Relaxed structures from a DFT study of an ordered monolayer of the amine C4H11N (R-NH2 → RNH2*, R = butyl) on bare monoclinic WO3(001)

They can include metastable forms, forms that only their symmetry keeps from distorting, and reference structures, such as a clean host or a free molecule. Many lattices were held, and may come from another functional. Learned potentials proposed many of the starting structures, and made any amorphous part.

A slab (8 C, 22 H, 2 N, 48 O and 16 W atoms), relaxed in rev-vdW-DF2 with the first 32 atoms held:
96
Lattice="5.1873 5.2081 0 -5.2289 5.2081 0 0 0 42" pbc="T T F"
O -1.098 1.441 1.007
O -0.805 6.32 1
O -2.29 4.812 2.746
O 2.88 4.854 2.699
W -1.08 6.256 2.661
W 4.048 6.331 2.661
O -4.856 5.127 2.781
O -2.564 7.489 2.782
O 0.109 2.528 3.24
O 0.368 5.108 3.168
O 2.628 7.508 3.171
O 0.051 7.768 3.194
W 1.564 3.659 3.407
W -3.744 3.763 3.408
O 4.067 5.947 4.964
O -1.424 6.228 4.975
O 1.916 3.687 5.095
O -3.694 4.072 5.104
W -1.072 1.102 6.664
O 0.459 2.131 6.727
O -2.209 2.538 6.728
O 0.05 4.708 6.725
W -1.014 6.202 6.665
O 0.395 7.387 6.666
O 2.626 5.152 7.223
O -2.19 7.699 7.233
O -0.018 9.959 7.222
W 1.601 3.622 7.293
W -3.709 3.694 7.293
O -2.533 5.107 7.284
O -0.984 1.367 8.868
O -0.675 6.237 8.857
O 1.188 3.583 9.01
O 1.514 8.444 8.998
O 3.115 4.648 10.527
O -2.033 4.602 10.627
O -4.627 5.116 10.612
W 4.228 6.134 10.588
W -1.034 6.193 10.595
O -2.561 7.258 10.599
O 0.547 5.142 11.133
O 2.681 7.228 11.133
O 0.029 7.741 11.116
O 0.092 2.475 11.211
W 1.577 3.589 11.156
W 1.61 8.751 11.155
O 4.23 5.734 12.739
O -1.351 6.126 12.754
O 2.057 3.55 12.864
O -3.547 3.937 12.884
O 0.602 7.209 14.43
W -0.925 0.921 14.477
O 0.675 1.922 14.526
O -1.974 2.457 14.473
O 0.176 4.535 14.464
W -0.865 6.061 14.469
W -3.531 3.546 15.039
W 1.755 3.45 15.037
O 2.739 5.072 15.021
O -2.391 5.027 15.113
O -1.945 7.606 15.087
O 0.105 9.8 15.072
O 1.293 3.449 16.738
O 1.718 8.246 16.725
N -0.927 1.384 16.767
N -0.36 6.016 16.759
H -1.731 2.02 16.904
H 0.247 5.191 16.9
H 0.244 6.836 16.931
H -0.085 1.954 16.953
H -2.012 5.038 17.605
H 3.201 4.973 17.572
H -2.129 6.809 17.581
H -0.263 9.991 17.587
C 4.148 5.5 17.769
C -1.444 5.966 17.774
H 0.762 2.073 18.948
H 0.461 7.681 18.881
C -0.91 6.023 19.206
C 4.196 6.019 19.207
H -0.142 5.235 19.34
H 3.461 6.84 19.323
H -4.126 5.644 19.524
H -1.135 8.143 19.482
C 0.4 1.284 19.633
C -0.334 7.388 19.59
H 3.863 5.212 19.886
H -1.734 5.77 19.898
C 0.227 7.426 21.01
C 0.441 1.809 21.067
H 1.052 6.704 21.129
H -0.219 2.684 21.187
H 0.621 8.423 21.262
H 1.458 2.118 21.355
H 0.107 1.041 21.784
H -0.546 7.172 21.754

A slab (8 C, 22 H, 2 N, 48 O and 16 W atoms), relaxed in rev-vdW-DF2 with the first 32 atoms held:
96
Lattice="5.1873 5.2081 0 -5.2289 5.2081 0 0 0 42" pbc="T T F"
O -1.098 1.441 1.007
O -0.805 6.32 1
O -2.29 4.812 2.746
O 2.88 4.854 2.699
W -1.08 6.256 2.661
W 4.048 6.331 2.661
O -4.856 5.127 2.781
O -2.564 7.489 2.782
O 0.109 2.528 3.24
O 0.368 5.108 3.168
O 2.628 7.508 3.171
O 0.051 7.768 3.194
W 1.564 3.659 3.407
W -3.744 3.763 3.408
O 4.067 5.947 4.964
O -1.424 6.228 4.975
O 1.916 3.687 5.095
O -3.694 4.072 5.104
W -1.072 1.102 6.664
O 0.459 2.131 6.727
O -2.209 2.538 6.728
O 0.05 4.708 6.725
W -1.014 6.202 6.665
O 0.395 7.387 6.666
O 2.626 5.152 7.223
O -2.19 7.699 7.233
O -0.018 9.959 7.222
W 1.601 3.622 7.293
W -3.709 3.694 7.293
O -2.533 5.107 7.284
O -0.984 1.367 8.868
O -0.675 6.237 8.857
O 1.194 3.586 9.011
O 1.504 8.44 8.997
O 3.121 4.652 10.539
O -2.037 4.593 10.609
O -4.629 5.114 10.609
W 4.238 6.144 10.59
W -1.043 6.17 10.592
O -2.558 7.257 10.61
O 0.547 5.142 11.134
O 2.681 7.229 11.135
O 0.022 7.732 11.134
O 0.098 2.479 11.206
W 1.591 3.594 11.16
W 1.592 8.737 11.155
O 4.234 5.762 12.749
O -1.374 6.095 12.749
O 2.057 3.555 12.871
O -3.544 3.948 12.876
O 0.138 2.495 14.428
W -1.012 1.027 14.467
O 0.577 5.1 14.484
W -0.967 6.134 14.483
O 2.637 7.261 14.474
O 0.023 7.742 14.52
W 1.682 3.549 15.046
O -2.018 4.608 15.04
W 1.536 8.83 15.046
O 3.156 4.706 15.122
O -4.698 5.16 15.085
O -2.504 7.208 15.078
N -1.038 1.66 16.743
H -1.428 2.609 16.682
O 1.186 3.613 16.73
O 1.507 8.388 16.744
N -0.519 6.123 16.778
H 0.095 5.298 16.883
H 0.074 6.937 17.008
H -0.066 1.801 17.051
H -2.483 5.511 17.256
H 2.515 5.661 17.322
H -0.58 9.578 17.715
C -1.629 5.988 17.761
C 3.393 6.13 17.79
H -1.956 6.996 18.061
C 4.256 5.079 18.467
H 3.021 6.849 18.543
H -0.796 4.188 18.595
H -0.049 0.367 18.917
C -1.22 5.143 18.965
H 2.67 3.75 19.082
H -3.18 4.333 19.32
H -0.403 5.641 19.522
C 3.487 4.325 19.554
H -0.267 7.932 19.724
C -2.387 4.836 19.901
H 2.997 5.054 20.228
H -2.824 5.783 20.273
C -0.839 8.613 20.376
H -1.552 3.001 20.73
H -0.108 9.198 20.957
C -1.973 3.959 21.082
H -1.417 7.999 21.084
H -2.826 3.727 21.737
H -1.202 4.453 21.695

A slab (8 C, 22 H, 2 N, 48 O and 16 W atoms), relaxed in rev-vdW-DF2 with the first 32 atoms held:
96
Lattice="5.1873 5.2081 0 -5.2289 5.2081 0 0 0 42" pbc="T T F"
O -1.098 1.441 1.007
O -0.805 6.32 1
O -2.29 4.812 2.746
O 2.88 4.854 2.699
W -1.08 6.256 2.661
W 4.048 6.331 2.661
O -4.856 5.127 2.781
O -2.564 7.489 2.782
O 0.109 2.528 3.24
O 0.368 5.108 3.168
O 2.628 7.508 3.171
O 0.051 7.768 3.194
W 1.564 3.659 3.407
W -3.744 3.763 3.408
O 4.067 5.947 4.964
O -1.424 6.228 4.975
O 1.916 3.687 5.095
O -3.694 4.072 5.104
W -1.072 1.102 6.664
O 0.459 2.131 6.727
O -2.209 2.538 6.728
O 0.05 4.708 6.725
W -1.014 6.202 6.665
O 0.395 7.387 6.666
O 2.626 5.152 7.223
O -2.19 7.699 7.233
O -0.018 9.959 7.222
W 1.601 3.622 7.293
W -3.709 3.694 7.293
O -2.533 5.107 7.284
O -0.984 1.367 8.868
O -0.675 6.237 8.857
O 1.191 3.584 9.01
O 1.513 8.443 8.997
O 3.12 4.648 10.532
O -2.031 4.597 10.626
O -4.625 5.118 10.605
W 4.233 6.137 10.589
W -1.039 6.188 10.594
O -2.563 7.253 10.603
O 0.552 5.144 11.132
O 2.681 7.229 11.142
O 0.025 7.742 11.113
O 0.094 2.478 11.211
W 1.581 3.592 11.157
W 1.605 8.747 11.152
O 4.245 5.738 12.743
O -1.34 6.119 12.748
O 2.065 3.546 12.863
O -3.562 3.948 12.878
O -1.981 2.463 14.445
O 0.604 7.212 14.427
W -0.927 0.937 14.477
O 0.679 1.927 14.54
O 0.191 4.532 14.469
W -0.859 6.051 14.464
W 1.775 3.446 15.042
W -3.549 3.55 15.029
O 2.749 5.078 15.022
O -2.387 5.026 15.087
O -1.928 7.603 15.08
O 0.101 9.815 15.096
H -1.437 2.401 16.739
O 1.335 3.452 16.744
O 1.72 8.268 16.716
N -0.933 1.505 16.78
H 0.279 5.174 16.839
N -0.343 5.995 16.756
H 0.256 6.809 16.965
H 0.027 1.751 17.063
H -2.269 5.35 17.332
H 2.729 5.4 17.414
H -0.304 9.421 17.734
C -1.405 5.853 17.791
C 3.596 5.916 17.852
H -1.738 6.86 18.088
C 4.538 4.914 18.495
H -0.506 4.081 18.612
H 3.21 6.608 18.625
H 0.232 0.243 18.901
C -0.924 5.035 18.988
H 3.02 3.548 19.193
H -2.859 4.216 19.443
H -0.09 5.553 19.497
C 3.847 4.143 19.622
H 0.142 7.791 19.715
C -2.042 4.729 19.982
H 3.373 4.86 20.32
H -2.468 5.675 20.367
C -0.419 8.452 20.397
H -1.157 2.904 20.78
H 0.32 9.053 20.949
C -1.565 3.862 21.146
H -0.949 7.819 21.126
H -0.767 4.365 21.715
H -2.382 3.631 21.846

A slab (4 C, 11 H, 1 N, 48 O and 16 W atoms), relaxed in rev-vdW-DF2 with the first 32 atoms held:
80
Lattice="5.1873 5.2081 0 -5.2289 5.2081 0 0 0 42" pbc="T T F"
O -1.098 1.441 1.007
O -0.805 6.32 1
O -2.29 4.812 2.746
O 2.88 4.854 2.699
W -1.08 6.256 2.661
W 4.048 6.331 2.661
O -4.856 5.127 2.781
O -2.564 7.489 2.782
O 0.109 2.528 3.24
O 0.368 5.108 3.168
O 2.628 7.508 3.171
O 0.051 7.768 3.194
W 1.564 3.659 3.407
W -3.744 3.763 3.408
O 4.067 5.947 4.964
O -1.424 6.228 4.975
O 1.916 3.687 5.095
O -3.694 4.072 5.104
W -1.072 1.102 6.664
O 0.459 2.131 6.727
O -2.209 2.538 6.728
O 0.05 4.708 6.725
W -1.014 6.202 6.665
O 0.395 7.387 6.666
O 2.626 5.152 7.223
O -2.19 7.699 7.233
O -0.018 9.959 7.222
W 1.601 3.622 7.293
W -3.709 3.694 7.293
O -2.533 5.107 7.284
O -0.984 1.367 8.868
O -0.675 6.237 8.857
O 1.197 3.576 9.012
O 1.515 8.443 8.998
O 3.118 4.644 10.545
O -2.03 4.599 10.627
O -4.625 5.104 10.619
W 4.238 6.129 10.574
W -1.024 6.178 10.6
O -2.55 7.256 10.641
O 0.546 5.134 11.129
O 2.698 7.216 11.142
O 0.041 7.728 11.136
O 0.096 2.456 11.221
W 1.584 3.579 11.181
W 1.619 8.737 11.172
O 4.25 5.671 12.736
O -1.355 6.111 12.781
O 2.011 3.573 12.897
O -3.503 3.913 12.896
W 4.24 6.101 14.431
W -1.022 6.226 14.531
O 0.084 7.726 14.538
O 0.124 2.414 14.555
O 0.526 5.088 14.56
O 2.73 7.224 14.595
W -3.541 3.553 15.122
W 1.585 3.614 15.131
O -2.028 4.652 15.107
O -4.706 5.096 15.113
O -2.511 7.268 15.071
O 3.135 4.727 15.204
O 1.149 3.624 16.807
N -0.509 6.221 16.819
O 1.547 8.344 16.804
H 0.404 6.698 16.883
H -0.325 5.24 17.076
H -3.275 6.106 17.126
H -1.597 7.874 17.55
C -1.388 6.837 17.857
C -2.677 6.056 18.049
H -2.441 4.987 18.211
H -0.234 0.906 18.35
H -0.827 6.885 18.809
H 1.577 2.454 19.116
C -3.519 6.572 19.217
C 0.341 0.684 19.265
H -4.786 4.797 19.334
H -0.254 1.027 20.125
H -2.979 6.403 20.167

A slab (4 C, 11 H, 1 N, 48 O and 16 W atoms), relaxed in rev-vdW-DF2 with the first 32 atoms held:
80
Lattice="5.1873 5.2081 0 -5.2289 5.2081 0 0 0 42" pbc="T T F"
O -1.098 1.441 1.007
O -0.805 6.32 1
O -2.29 4.812 2.746
O 2.88 4.854 2.699
W -1.08 6.256 2.661
W 4.048 6.331 2.661
O -4.856 5.127 2.781
O -2.564 7.489 2.782
O 0.109 2.528 3.24
O 0.368 5.108 3.168
O 2.628 7.508 3.171
O 0.051 7.768 3.194
W 1.564 3.659 3.407
W -3.744 3.763 3.408
O 4.067 5.947 4.964
O -1.424 6.228 4.975
O 1.916 3.687 5.095
O -3.694 4.072 5.104
W -1.072 1.102 6.664
O 0.459 2.131 6.727
O -2.209 2.538 6.728
O 0.05 4.708 6.725
W -1.014 6.202 6.665
O 0.395 7.387 6.666
O 2.626 5.152 7.223
O -2.19 7.699 7.233
O -0.018 9.959 7.222
W 1.601 3.622 7.293
W -3.709 3.694 7.293
O -2.533 5.107 7.284
O -0.984 1.367 8.868
O -0.675 6.237 8.857
O 1.195 3.579 9.012
O 1.52 8.445 8.998
O 3.115 4.644 10.543
O -2.029 4.603 10.644
O -4.624 5.106 10.617
W 4.236 6.128 10.574
W -1.028 6.192 10.599
O -2.556 7.258 10.631
O 0.544 5.139 11.133
O 2.695 7.217 11.143
O 0.037 7.735 11.124
O 0.092 2.46 11.221
W 1.576 3.586 11.179
W 1.623 8.741 11.173
O 4.256 5.669 12.727
O -1.348 6.13 12.784
O 2.016 3.567 12.893
O -3.519 3.905 12.901
W 4.308 6.033 14.437
W -0.948 6.138 14.523
O 0.567 7.24 14.467
O 0.611 1.937 14.646
O -1.96 2.368 14.605
O 0.175 4.597 14.553
W -3.483 3.47 15.117
W 1.66 3.53 15.13
O -2.378 4.985 15.14
O 2.793 5.075 15.121
O -2.021 7.616 15.079
O 0.129 9.811 15.117
O 1.284 3.516 16.821
N -0.409 6.087 16.812
O 1.68 8.228 16.792
H 0.524 6.525 16.868
H -0.259 5.099 17.063
H -3.193 6.131 17.15
H -1.409 7.777 17.582
C -1.251 6.726 17.869
C -2.578 6.007 18.055
H -2.397 4.921 18.16
H -0.124 0.938 18.436
H -0.683 6.723 18.818
H 1.756 2.394 19.208
C 0.472 0.654 19.321
H -4.683 4.762 19.331
C -3.37 6.504 19.264
H -0.088 0.966 20.215
H -2.811 6.282 20.191

A slab (4 C, 11 H, 1 N, 48 O and 16 W atoms), relaxed in rev-vdW-DF2 with the first 32 atoms held:
80
Lattice="5.1873 5.2081 0 -5.2289 5.2081 0 0 0 42" pbc="T T F"
O -1.098 1.441 1.007
O -0.805 6.32 1
O -2.29 4.812 2.746
O 2.88 4.854 2.699
W -1.08 6.256 2.661
W 4.048 6.331 2.661
O -4.856 5.127 2.781
O -2.564 7.489 2.782
O 0.109 2.528 3.24
O 0.368 5.108 3.168
O 2.628 7.508 3.171
O 0.051 7.768 3.194
W 1.564 3.659 3.407
W -3.744 3.763 3.408
O 4.067 5.947 4.964
O -1.424 6.228 4.975
O 1.916 3.687 5.095
O -3.694 4.072 5.104
W -1.072 1.102 6.664
O 0.459 2.131 6.727
O -2.209 2.538 6.728
O 0.05 4.708 6.725
W -1.014 6.202 6.665
O 0.395 7.387 6.666
O 2.626 5.152 7.223
O -2.19 7.699 7.233
O -0.018 9.959 7.222
W 1.601 3.622 7.293
W -3.709 3.694 7.293
O -2.533 5.107 7.284
O -0.984 1.367 8.868
O -0.675 6.237 8.857
O 1.197 3.576 9.012
O 1.516 8.443 8.998
O 3.117 4.645 10.545
O -2.029 4.6 10.629
O -4.625 5.104 10.619
W 4.238 6.129 10.574
W -1.024 6.181 10.6
O -2.55 7.258 10.64
O 0.545 5.135 11.129
O 2.699 7.216 11.143
O 0.041 7.73 11.135
O 0.096 2.457 11.222
W 1.582 3.58 11.181
W 1.621 8.737 11.172
O 4.25 5.669 12.736
O -1.356 6.114 12.783
O 2.01 3.574 12.897
O -3.503 3.911 12.897
W 4.244 6.095 14.432
W -1.027 6.229 14.533
O 0.086 7.724 14.54
O 0.124 2.411 14.555
O 0.523 5.088 14.561
O 2.732 7.222 14.598
W -3.537 3.546 15.124
W 1.58 3.617 15.132
O -2.03 4.652 15.108
O -4.706 5.091 15.111
O -2.513 7.269 15.072
O 3.132 4.727 15.205
O 1.143 3.626 16.808
N -0.514 6.221 16.822
O 1.548 8.342 16.806
H 0.397 6.701 16.889
H -0.326 5.239 17.075
H -3.276 6.097 17.112
H -1.603 7.868 17.563
C -1.397 6.828 17.862
C -2.689 6.048 18.042
H -2.456 4.98 18.21
H -0.252 0.924 18.301
H -0.841 6.867 18.817
H 1.561 2.453 19.094
C 0.308 0.694 19.225
C -3.545 6.569 19.198
H 0.357 10.014 19.291
H -0.296 1.04 20.077
H -3.022 6.397 20.156
